Relaxed structures from a DFT study of the bcc W(110) / 4 atomic planes of hcp Ti(0001) / fcc Cu(111) junction

They can include metastable forms and reference structures, such as a clean host or a free molecule. Learned potentials proposed many of the starting structures, and made any amorphous part.

The stack (Cu58Ti36W50), relaxed in r2SCAN under constraints:
144
Lattice="5.156 0 0 -2.4585 13.3252 0 0 0 42" pbc="T T F"
W 3.744 0.666 6.5
W 0.92 1.999 6.5
W 3.252 3.331 6.5
W 0.428 4.664 6.5
W 2.761 5.996 6.5
W -0.063 7.329 6.5
W 2.269 8.661 6.5
W -0.555 9.994 6.5
W 1.777 11.326 6.5
W -1.047 12.659 6.5
W 0 0 8.771
W 2.332 1.333 8.771
W -0.492 2.665 8.771
W 1.84 3.998 8.771
W -0.983 5.33 8.771
W 1.349 6.663 8.771
W -1.475 7.995 8.771
W 0.857 9.328 8.771
W -1.967 10.66 8.771
W 0.365 11.993 8.771
W 3.738 0.672 11.043
W 0.913 2.001 11.049
W 3.248 3.331 11.05
W 0.429 4.661 11.048
W 2.765 5.992 11.046
W -0.059 7.324 11.04
W 2.27 8.657 11.035
W -0.557 9.993 11.034
W 1.776 11.332 11.035
W -1.05 12.667 11.037
W 2.321 1.335 13.315
W 4.655 2.667 13.324
W 1.837 3.996 13.326
W -0.982 5.325 13.317
W 1.353 6.658 13.303
W -1.465 7.998 13.293
W 0.864 9.336 13.281
W 3.188 10.664 13.271
W 0.354 11.992 13.285
W 2.683 13.323 13.305
W -0.001 7.323 15.543
W 2.315 8.648 15.519
W -1.103 12.676 15.549
W 3.672 0.679 15.565
W 0.864 2.002 15.597
W 3.231 3.333 15.607
W 0.446 4.666 15.599
W 2.811 5.998 15.578
W -0.545 9.994 15.558
W 1.757 11.334 15.567
Ti -1.012 8.329 17.815
Ti 2.042 1.131 17.899
Ti 4.543 2.564 17.923
Ti 1.836 3.992 17.912
Ti -0.858 5.442 17.894
Ti 1.62 6.852 17.86
Ti 1.707 9.851 17.858
Ti -0.578 11.473 17.916
Ti 2.154 12.991 17.88
Ti 3.522 6.923 20.148
Ti 0.944 8.412 20.072
Ti -1.508 9.936 20.116
Ti 3.596 1.053 20.226
Ti 1.013 2.49 20.247
Ti 3.535 3.976 20.22
Ti 0.919 5.402 20.194
Ti 1.125 11.486 20.168
Ti -1.443 12.936 20.211
Ti 1.794 6.983 22.417
Ti -0.69 8.439 22.427
Ti 1.859 9.868 22.388
Ti -0.692 11.465 22.542
Ti 1.806 0.919 22.6
Ti 4.379 2.615 22.589
Ti 1.977 3.981 22.597
Ti -0.776 5.38 22.584
Ti 2.076 12.891 22.577
Ti 3.529 6.97 24.618
Ti 0.971 8.459 24.611
Ti -1.595 9.94 24.617
Ti 1.067 11.414 24.632
Ti 3.563 1.051 24.682
Ti 0.986 2.512 24.683
Ti 1.022 5.488 24.651
Ti 3.58 4.033 25.243
Ti -1.501 12.851 25.233
Cu -0.297 1.774 26.817
Cu 2.278 1.797 26.816
Cu 0.986 4.013 26.81
Cu 2.339 6.204 26.806
Cu -0.254 6.252 26.791
Cu -1.498 8.447 26.806
Cu -0.219 10.66 26.784
Cu 2.365 10.697 26.804
Cu 1.064 12.885 26.805
Cu 1.11 8.451 27.012
Cu 0.991 1.05 28.824
Cu -0.287 3.274 28.82
Cu 2.311 3.284 28.815
Cu 3.625 5.464 28.819
Cu -0.221 12.176 28.812
Cu 2.389 12.186 28.818
Cu 3.566 1.058 28.854
Cu 1.038 5.491 28.858
Cu -0.242 7.702 28.904
Cu 2.384 7.684 28.914
Cu -1.507 9.946 28.864
Cu 1.072 9.987 28.897
Cu 2.28 0.329 30.881
Cu 4.87 0.332 30.883
Cu 1.021 2.549 30.876
Cu 3.597 2.553 30.88
Cu -0.25 4.759 30.881
Cu 2.336 4.762 30.879
Cu 1.063 6.981 30.91
Cu 3.645 6.971 30.914
Cu -0.212 9.213 30.903
Cu 2.367 9.212 30.903
Cu -1.482 11.442 30.878
Cu 1.095 11.453 30.891
Cu -0.264 1.819 32.923
Cu 2.314 1.819 32.923
Cu 1.045 4.04 32.923
Cu 3.623 4.04 32.923
Cu -0.224 6.261 32.923
Cu 2.354 6.261 32.923
Cu -1.493 8.482 32.923
Cu 1.085 8.482 32.923
Cu -0.184 10.703 32.923
Cu 2.393 10.703 32.923
Cu -1.454 12.923 32.923
Cu 1.124 12.923 32.923
Cu 1.028 1.084 34.963
Cu 3.606 1.084 34.963
Cu -0.241 3.305 34.963
Cu 2.337 3.305 34.963
Cu 1.068 5.526 34.963
Cu 3.646 5.526 34.963
Cu -0.201 7.747 34.963
Cu 2.377 7.747 34.963
Cu -1.47 9.968 34.963
Cu 1.108 9.968 34.963
Cu -0.161 12.189 34.963
Cu 2.417 12.189 34.963

The stack (Cu57Ti36W50), relaxed in r2SCAN under constraints:
143
Lattice="5.156 0 0 -2.4585 13.3252 0 0 0 42" pbc="T T F"
W 3.744 0.666 6.5
W 0.92 1.999 6.5
W 3.252 3.331 6.5
W 0.428 4.664 6.5
W 2.761 5.996 6.5
W -0.063 7.329 6.5
W 2.269 8.661 6.5
W -0.555 9.994 6.5
W 1.777 11.326 6.5
W -1.047 12.659 6.5
W 0 0 8.771
W 2.332 1.333 8.771
W -0.492 2.665 8.771
W 1.84 3.998 8.771
W -0.983 5.33 8.771
W 1.349 6.663 8.771
W -1.475 7.995 8.771
W 0.857 9.328 8.771
W -1.967 10.66 8.771
W 0.365 11.993 8.771
W 3.739 0.673 11.043
W 0.914 2.002 11.049
W 3.249 3.333 11.05
W 0.43 4.662 11.048
W 2.766 5.993 11.046
W -0.058 7.325 11.04
W 2.271 8.657 11.035
W -0.556 9.994 11.034
W 1.777 11.332 11.035
W -1.049 12.667 11.037
W 5.143 -0.001 13.303
W 2.324 1.336 13.314
W 4.658 2.668 13.323
W 1.839 3.998 13.324
W -0.978 5.328 13.318
W 1.356 6.66 13.303
W -1.462 7.999 13.293
W 0.866 9.336 13.282
W -1.965 10.664 13.271
W 0.356 11.991 13.284
W 0.004 7.328 15.549
W 2.323 8.65 15.518
W -1.101 12.676 15.543
W 3.675 0.676 15.565
W 0.866 2.003 15.592
W 3.235 3.336 15.604
W 0.451 4.67 15.598
W 2.815 6.001 15.579
W -0.541 9.997 15.561
W 1.759 11.334 15.564
Ti -0.987 8.316 17.832
Ti 2.033 1.137 17.891
Ti 4.548 2.586 17.907
Ti 1.858 3.998 17.908
Ti -0.863 5.443 17.896
Ti 1.627 6.884 17.869
Ti 1.673 9.818 17.85
Ti -0.534 11.519 17.914
Ti 2.203 12.977 17.872
Ti 0.957 8.43 20.135
Ti -1.515 9.93 20.105
Ti 3.614 1.042 20.17
Ti 1.022 2.513 20.219
Ti 3.555 3.974 20.23
Ti 0.947 5.448 20.17
Ti 3.51 6.938 20.161
Ti 1.163 11.454 20.165
Ti -1.418 12.95 20.229
Ti 1.997 1.06 22.534
Ti 4.395 2.405 22.532
Ti 1.792 4.113 22.533
Ti -0.591 5.487 22.528
Ti 1.81 6.857 22.507
Ti -0.745 8.53 22.484
Ti 2.05 9.922 22.478
Ti -0.68 11.272 22.485
Ti 1.9 12.98 22.51
Ti 0.999 2.537 24.603
Ti 3.58 4.008 24.59
Ti 3.596 6.986 24.579
Ti 1.035 8.465 24.561
Ti 1.072 11.415 24.573
Ti -1.48 12.891 24.57
Ti 3.57 1.047 25.127
Ti 1.017 5.503 25.118
Ti -1.521 9.94 25.075
Cu 0.965 1.055 26.707
Cu -0.279 3.3 26.712
Cu 2.298 3.27 26.712
Cu 3.579 5.509 26.703
Cu -0.248 7.718 26.693
Cu 2.329 7.743 26.697
Cu 1.041 9.946 26.696
Cu 2.379 12.148 26.693
Cu -0.198 12.177 26.699
Cu -0.324 1.801 28.695
Cu 2.279 1.793 28.696
Cu 1.007 4.045 28.695
Cu 3.579 4.029 28.737
Cu -0.259 6.239 28.689
Cu 2.292 6.246 28.692
Cu -1.535 8.483 28.687
Cu 1.036 8.468 28.729
Cu -0.246 10.683 28.69
Cu 2.357 10.677 28.689
Cu -1.499 12.905 28.732
Cu 1.087 12.924 28.686
Cu 2.25 0.323 30.741
Cu 4.817 0.325 30.742
Cu 0.975 2.544 30.735
Cu 3.552 2.537 30.744
Cu -0.288 4.768 30.743
Cu 2.28 4.769 30.744
Cu 1.013 6.98 30.742
Cu 3.592 6.986 30.733
Cu -0.26 9.208 30.741
Cu 2.328 9.208 30.74
Cu -1.526 11.419 30.742
Cu 1.053 11.427 30.733
Cu 0.949 1.06 32.773
Cu 3.527 1.06 32.773
Cu -0.32 3.28 32.773
Cu 2.258 3.28 32.773
Cu 0.989 5.501 32.773
Cu 3.567 5.501 32.773
Cu -0.28 7.722 32.773
Cu 2.298 7.722 32.773
Cu -1.549 9.943 32.773
Cu 1.029 9.943 32.773
Cu -0.24 12.164 32.773
Cu 2.338 12.164 32.773
Cu 2.235 1.794 34.812
Cu 4.813 1.794 34.812
Cu 0.966 4.015 34.812
Cu 3.544 4.015 34.812
Cu -0.303 6.236 34.812
Cu 2.275 6.236 34.812
Cu 1.006 8.457 34.812
Cu 3.584 8.457 34.812
Cu -0.263 10.678 34.812
Cu 2.315 10.678 34.812
Cu -1.532 12.899 34.812
Cu 1.046 12.899 34.812

One of the parted halves (W50), relaxed in r2SCAN with the first 20 atoms held:
50
Lattice="5.156 0 0 -2.4585 13.3252 0 0 0 42" pbc="T T F"
W 3.744 0.666 6.5
W 0.92 1.999 6.5
W 3.252 3.331 6.5
W 0.428 4.664 6.5
W 2.761 5.996 6.5
W -0.063 7.329 6.5
W 2.269 8.661 6.5
W -0.555 9.994 6.5
W 1.777 11.326 6.5
W -1.047 12.659 6.5
W 0 0 8.771
W 2.332 1.333 8.771
W -0.492 2.665 8.771
W 1.84 3.998 8.771
W -0.983 5.33 8.771
W 1.349 6.663 8.771
W -1.475 7.995 8.771
W 0.857 9.328 8.771
W -1.967 10.66 8.771
W 0.365 11.993 8.771
W 3.744 0.666 11.04
W 0.92 1.999 11.04
W 3.252 3.331 11.04
W 0.428 4.664 11.04
W 2.76 5.996 11.04
W -0.063 7.329 11.04
W 2.269 8.661 11.04
W -0.555 9.994 11.04
W 1.777 11.327 11.04
W -1.047 12.659 11.04
W 0 0 13.311
W 2.332 1.332 13.311
W -0.492 2.665 13.311
W 1.84 3.997 13.311
W -0.983 5.33 13.311
W 1.349 6.663 13.311
W -1.475 7.995 13.31
W 0.857 9.328 13.31
W -1.967 10.66 13.31
W 0.365 11.993 13.311
W 3.744 0.666 15.511
W 0.92 1.999 15.511
W 3.252 3.331 15.511
W 0.428 4.665 15.511
W 2.761 5.996 15.511
W -0.064 7.33 15.511
W 2.269 8.661 15.511
W -0.555 9.994 15.511
W 1.777 11.326 15.512
W -1.047 12.659 15.511

One of the parted halves (Cu60Ti36), relaxed in r2SCAN with the first 24 atoms held:
96
Lattice="5.156 0 0 -2.4585 13.3252 0 0 0 42" pbc="T T F"
Cu 0.926 2.007 33.133
Cu 3.504 2.007 33.133
Cu -0.343 4.228 33.133
Cu 2.235 4.228 33.133
Cu 0.966 6.449 33.133
Cu 3.544 6.449 33.133
Cu -0.303 8.67 33.133
Cu 2.275 8.67 33.133
Cu -1.572 10.891 33.133
Cu 1.006 10.891 33.133
Cu -0.263 13.112 33.133
Cu 2.315 13.112 33.133
Cu 0.903 0.521 35.172
Cu 3.481 0.521 35.172
Cu -0.366 2.742 35.172
Cu 2.212 2.742 35.172
Cu 0.943 4.963 35.172
Cu 3.521 4.963 35.172
Cu -0.326 7.184 35.172
Cu 2.252 7.184 35.172
Cu -1.595 9.405 35.172
Cu 0.983 9.405 35.172
Cu -0.286 11.626 35.172
Cu 2.292 11.626 35.172
Ti 2.256 1.287 17.95
Ti -0.283 5.727 17.948
Ti -0.309 2.763 17.961
Ti 2.309 7.207 17.961
Ti 2.332 10.17 17.951
Ti -0.228 11.646 17.958
Ti 2.284 4.238 18.106
Ti -0.253 8.677 18.106
Ti 2.362 13.119 18.108
Ti 3.918 1.373 20.14
Ti 1.357 2.702 20.147
Ti 4.081 4.267 20.143
Ti 1.379 5.815 20.14
Ti -1.182 7.143 20.148
Ti 1.542 8.709 20.145
Ti -1.159 10.256 20.139
Ti 1.435 11.585 20.149
Ti -0.995 13.15 20.143
Ti 2.291 4.234 22.473
Ti -0.249 8.676 22.473
Ti 2.37 13.117 22.474
Ti 2.273 1.258 22.571
Ti -0.307 2.738 22.567
Ti -0.264 5.701 22.572
Ti 2.312 7.18 22.567
Ti 2.354 10.143 22.572
Ti -0.228 11.621 22.566
Ti 1.439 2.82 24.738
Ti 3.935 4.238 24.743
Ti -1.099 7.262 24.738
Ti 1.397 8.68 24.743
Ti 1.518 11.704 24.738
Ti -1.142 13.122 24.743
Ti 4.007 1.232 24.751
Ti 1.47 5.673 24.752
Ti -1.068 10.115 24.752
Cu 2.273 4.244 26.935
Cu -0.264 8.686 26.935
Cu 2.353 13.128 26.935
Cu 0.888 1.915 26.999
Cu 3.481 2.137 27.013
Cu -0.172 4.247 27.007
Cu 3.506 6.357 26.999
Cu 0.943 6.578 27.013
Cu 2.447 8.689 27.007
Cu 0.968 10.798 26.999
Cu -1.595 11.02 27.013
Cu -0.092 13.131 27.006
Cu 0.949 0.513 29.058
Cu 3.544 0.564 29.062
Cu -0.326 2.764 29.062
Cu 2.218 2.77 29.06
Cu 1.005 5.006 29.062
Cu 3.567 4.954 29.058
Cu -0.32 7.211 29.06
Cu 2.292 7.205 29.062
Cu -1.533 9.448 29.062
Cu 1.029 9.396 29.057
Cu -0.246 11.647 29.062
Cu 2.298 11.653 29.06
Cu 2.224 1.274 31.095
Cu 4.809 1.278 31.103
Cu 0.951 3.501 31.103
Cu 3.529 3.49 31.101
Cu -0.314 5.716 31.095
Cu 2.271 5.719 31.103
Cu 0.991 7.932 31.101
Cu 3.569 7.943 31.103
Cu -0.267 10.161 31.103
Cu 2.304 10.157 31.095
Cu -1.547 12.374 31.101
Cu 1.031 12.385 31.103

One of the parted halves (Cu60Ti36, net moment 9.9 μB), relaxed in r2SCAN with the first 24 atoms held:
96
Lattice="5.156 0 0 -2.4585 13.3252 0 0 0 42" pbc="T T F"
Cu 0.926 2.007 33.133
Cu 3.504 2.007 33.133
Cu -0.343 4.228 33.133
Cu 2.235 4.228 33.133
Cu 0.966 6.449 33.133
Cu 3.544 6.449 33.133
Cu -0.303 8.67 33.133
Cu 2.275 8.67 33.133
Cu -1.572 10.891 33.133
Cu 1.006 10.891 33.133
Cu -0.263 13.112 33.133
Cu 2.315 13.112 33.133
Cu 0.903 0.521 35.172
Cu 3.481 0.521 35.172
Cu -0.366 2.742 35.172
Cu 2.212 2.742 35.172
Cu 0.943 4.963 35.172
Cu 3.521 4.963 35.172
Cu -0.326 7.184 35.172
Cu 2.252 7.184 35.172
Cu -1.595 9.405 35.172
Cu 0.983 9.405 35.172
Cu -0.286 11.626 35.172
Cu 2.292 11.626 35.172
Ti 2.251 1.277 17.918
Ti -0.313 2.754 17.922
Ti -0.287 5.72 17.919
Ti 2.306 7.197 17.921
Ti 2.331 10.162 17.919
Ti -0.232 11.639 17.921
Ti 2.277 4.231 18.052
Ti -0.262 8.673 18.052
Ti 2.358 13.116 18.052
Ti 3.915 1.366 20.128
Ti 1.35 2.697 20.134
Ti 4.075 4.258 20.13
Ti 1.377 5.809 20.129
Ti -1.189 7.14 20.135
Ti 1.537 8.7 20.13
Ti -1.16 10.251 20.128
Ti 1.43 11.582 20.134
Ti -1.003 13.141 20.13
Ti 2.286 4.23 22.473
Ti -0.252 8.672 22.473
Ti 2.366 13.113 22.474
Ti 2.265 1.259 22.571
Ti -0.309 2.739 22.566
Ti -0.273 5.699 22.571
Ti 2.308 7.181 22.568
Ti 2.345 10.142 22.571
Ti -0.229 11.623 22.566
Ti 4.003 1.229 24.749
Ti 1.435 2.819 24.739
Ti 3.929 4.236 24.743
Ti 1.465 5.671 24.75
Ti -1.102 7.261 24.74
Ti 1.391 8.679 24.744
Ti -1.073 10.113 24.749
Ti 1.515 11.703 24.739
Ti -1.147 13.12 24.743
Cu 2.272 4.244 26.934
Cu -0.266 8.686 26.934
Cu 2.351 13.128 26.934
Cu 0.887 1.915 27
Cu 3.48 2.137 27.011
Cu -0.173 4.247 27.005
Cu 3.505 6.357 27
Cu 0.943 6.579 27.011
Cu 2.445 8.689 27.005
Cu 0.966 10.798 27
Cu -1.596 11.021 27.011
Cu -0.094 13.131 27.005
Cu 0.948 0.512 29.058
Cu 3.543 0.564 29.061
Cu -0.327 2.764 29.061
Cu 2.218 2.769 29.059
Cu 1.004 5.006 29.061
Cu 3.566 4.954 29.058
Cu -0.321 7.212 29.059
Cu 2.291 7.206 29.062
Cu -1.534 9.448 29.062
Cu 1.028 9.396 29.058
Cu -0.247 11.647 29.062
Cu 2.298 11.653 29.059
Cu 2.224 1.274 31.095
Cu 4.809 1.278 31.103
Cu 0.951 3.501 31.103
Cu 3.529 3.49 31.101
Cu -0.314 5.715 31.095
Cu 2.271 5.719 31.103
Cu 0.99 7.932 31.101
Cu 3.568 7.943 31.103
Cu -0.267 10.161 31.103
Cu 2.303 10.157 31.095
Cu -1.548 12.374 31.101
Cu 1.03 12.385 31.102

One of the parted halves (Ti36W50), relaxed in r2SCAN with the first 20 atoms held:
86
Lattice="5.156 0 0 -2.4585 13.3252 0 0 0 42" pbc="T T F"
W 3.744 0.666 6.5
W 0.92 1.999 6.5
W 3.252 3.331 6.5
W 0.428 4.664 6.5
W 2.761 5.996 6.5
W -0.063 7.329 6.5
W 2.269 8.661 6.5
W -0.555 9.994 6.5
W 1.777 11.326 6.5
W -1.047 12.659 6.5
W 0 0 8.771
W 2.332 1.333 8.771
W -0.492 2.665 8.771
W 1.84 3.998 8.771
W -0.983 5.33 8.771
W 1.349 6.663 8.771
W -1.475 7.995 8.771
W 0.857 9.328 8.771
W -1.967 10.66 8.771
W 0.365 11.993 8.771
W 3.74 0.667 11.049
W 0.921 1.996 11.047
W 3.257 3.328 11.047
W 0.435 4.659 11.042
W 2.764 5.991 11.036
W -0.063 7.326 11.033
W 2.269 8.664 11.034
W -0.556 10 11.035
W 1.774 11.332 11.041
W -1.053 12.662 11.046
W 5.151 0.002 13.318
W 2.33 1.332 13.323
W -0.488 2.661 13.319
W 1.847 3.991 13.306
W -0.971 5.33 13.296
W 1.361 6.669 13.286
W -1.47 7.998 13.273
W 0.851 9.325 13.278
W 3.178 10.655 13.297
W 0.356 11.992 13.31
W 2.82 5.978 15.518
W 1.716 11.34 15.546
W 3.717 0.667 15.599
W 0.931 2 15.599
W 3.298 3.332 15.586
W 0.494 4.661 15.559
W -0.036 7.324 15.551
W 2.266 8.663 15.568
W -0.591 10.001 15.556
W -1.103 12.658 15.583
Ti -0.574 5.617 17.832
Ti 2.063 7.096 17.83
Ti 2.308 1.304 17.903
Ti -0.399 2.738 17.897
Ti 2.068 4.176 17.886
Ti -0.25 8.711 17.944
Ti 2.576 10.279 17.867
Ti 0.024 11.739 17.874
Ti 2.53 13.198 17.907
Ti 1.346 5.725 20.127
Ti -1.165 7.159 20.12
Ti 1.585 8.728 20.128
Ti 3.981 1.262 20.212
Ti 1.365 2.717 20.191
Ti 3.944 4.209 20.161
Ti -1.022 10.252 20.194
Ti 1.568 11.651 20.194
Ti -1.001 13.12 20.198
Ti 2.284 4.216 22.531
Ti -0.299 5.695 22.533
Ti 2.338 7.202 22.516
Ti -0.198 8.641 22.488
Ti 2.267 1.259 22.59
Ti -0.303 2.749 22.576
Ti 2.351 10.131 22.556
Ti -0.173 11.664 22.582
Ti 2.428 13.09 22.571
Ti 1.435 5.734 24.64
Ti -1.061 10.141 24.646
Ti 4.003 1.261 24.7
Ti 1.42 2.777 24.703
Ti 3.987 4.25 24.69
Ti -1.115 7.227 24.657
Ti 1.458 8.674 24.689
Ti 1.535 11.639 24.722
Ti -1.046 13.121 24.75

One of the parted halves (Ti36W50, net moment 9.7 μB), relaxed in r2SCAN with the first 20 atoms held:
86
Lattice="5.156 0 0 -2.4585 13.3252 0 0 0 42" pbc="T T F"
W 3.744 0.666 6.5
W 0.92 1.999 6.5
W 3.252 3.331 6.5
W 0.428 4.664 6.5
W 2.761 5.996 6.5
W -0.063 7.329 6.5
W 2.269 8.661 6.5
W -0.555 9.994 6.5
W 1.777 11.326 6.5
W -1.047 12.659 6.5
W 0 0 8.771
W 2.332 1.333 8.771
W -0.492 2.665 8.771
W 1.84 3.998 8.771
W -0.983 5.33 8.771
W 1.349 6.663 8.771
W -1.475 7.995 8.771
W 0.857 9.328 8.771
W -1.967 10.66 8.771
W 0.365 11.993 8.771
W 3.739 0.667 11.049
W 0.92 1.996 11.048
W 3.256 3.327 11.047
W 0.434 4.659 11.042
W 2.763 5.991 11.036
W -0.063 7.325 11.033
W 2.268 8.663 11.034
W -0.556 10 11.035
W 1.773 11.332 11.04
W -1.053 12.661 11.046
W 5.149 0.002 13.318
W 2.328 1.331 13.323
W -0.489 2.661 13.319
W 1.846 3.991 13.307
W -0.972 5.329 13.296
W 1.359 6.669 13.286
W -1.47 7.998 13.273
W 0.85 9.325 13.277
W 3.177 10.655 13.296
W 0.355 11.991 13.309
W 2.819 5.978 15.519
W -0.036 7.323 15.548
W 1.714 11.34 15.545
W 3.712 0.667 15.599
W 0.927 1.999 15.599
W 3.294 3.332 15.586
W 0.491 4.661 15.56
W 2.266 8.662 15.567
W -0.591 10.001 15.557
W -1.107 12.658 15.582
Ti -0.592 5.611 17.833
Ti 2.036 7.086 17.827
Ti 2.297 1.297 17.903
Ti -0.409 2.732 17.897
Ti 2.056 4.169 17.886
Ti -0.282 8.696 17.943
Ti 2.551 10.267 17.87
Ti 0.007 11.729 17.875
Ti 2.518 13.191 17.909
Ti 1.323 5.716 20.121
Ti -1.189 7.15 20.118
Ti 1.558 8.717 20.129
Ti 3.962 1.258 20.207
Ti 1.348 2.706 20.188
Ti 3.928 4.201 20.159
Ti -1.044 10.24 20.192
Ti 1.546 11.64 20.194
Ti -1.016 13.111 20.197
Ti 2.268 4.209 22.537
Ti 2.317 7.194 22.531
Ti -0.223 8.636 22.504
Ti 2.248 1.248 22.603
Ti -0.32 2.735 22.589
Ti -0.312 5.689 22.552
Ti 2.329 10.123 22.572
Ti -0.199 11.649 22.599
Ti 2.4 13.08 22.574
Ti 3.966 4.239 24.737
Ti 1.424 5.717 24.697
Ti -1.143 7.214 24.711
Ti 1.434 8.664 24.734
Ti -1.089 10.13 24.709
Ti 3.982 1.252 24.752
Ti 1.406 2.777 24.752
Ti 1.512 11.64 24.766
Ti -1.082 13.118 24.788

One of the parted halves (Cu60), relaxed in r2SCAN with the first 24 atoms held:
60
Lattice="5.156 0 0 -2.4585 13.3252 0 0 0 42" pbc="T T F"
Cu 0.926 2.007 33.133
Cu 3.504 2.007 33.133
Cu -0.343 4.228 33.133
Cu 2.235 4.228 33.133
Cu 0.966 6.449 33.133
Cu 3.544 6.449 33.133
Cu -0.303 8.67 33.133
Cu 2.275 8.67 33.133
Cu -1.572 10.891 33.133
Cu 1.006 10.891 33.133
Cu -0.263 13.112 33.133
Cu 2.315 13.112 33.133
Cu 0.903 0.521 35.172
Cu 3.481 0.521 35.172
Cu -0.366 2.742 35.172
Cu 2.212 2.742 35.172
Cu 0.943 4.963 35.172
Cu 3.521 4.963 35.172
Cu -0.326 7.184 35.172
Cu 2.252 7.184 35.172
Cu -1.595 9.405 35.172
Cu 0.983 9.405 35.172
Cu -0.286 11.626 35.172
Cu 2.292 11.626 35.172
Cu 0.954 2.024 27.046
Cu 3.532 2.023 27.047
Cu -0.316 4.244 27.046
Cu 2.265 4.244 27.047
Cu 0.996 6.466 27.045
Cu 3.573 6.465 27.047
Cu -0.274 8.687 27.046
Cu 2.304 8.686 27.047
Cu -1.544 10.906 27.046
Cu 1.037 10.908 27.046
Cu -0.232 13.129 27.046
Cu 2.345 13.129 27.047
Cu 0.938 0.54 29.062
Cu 3.516 0.54 29.063
Cu -0.332 2.761 29.062
Cu 2.245 2.761 29.062
Cu 0.977 4.982 29.061
Cu 3.554 4.982 29.063
Cu -0.292 7.203 29.062
Cu 2.286 7.203 29.062
Cu -1.561 9.424 29.062
Cu 1.017 9.424 29.062
Cu -0.252 11.645 29.062
Cu 2.326 11.645 29.062
Cu 2.221 1.273 31.099
Cu 4.799 1.274 31.098
Cu 0.951 3.496 31.098
Cu 3.529 3.495 31.098
Cu -0.318 5.716 31.098
Cu 2.26 5.716 31.098
Cu 0.991 7.937 31.098
Cu 3.569 7.936 31.098
Cu -0.278 10.157 31.098
Cu 2.3 10.157 31.098
Cu -1.547 12.378 31.098
Cu 1.031 12.378 31.098
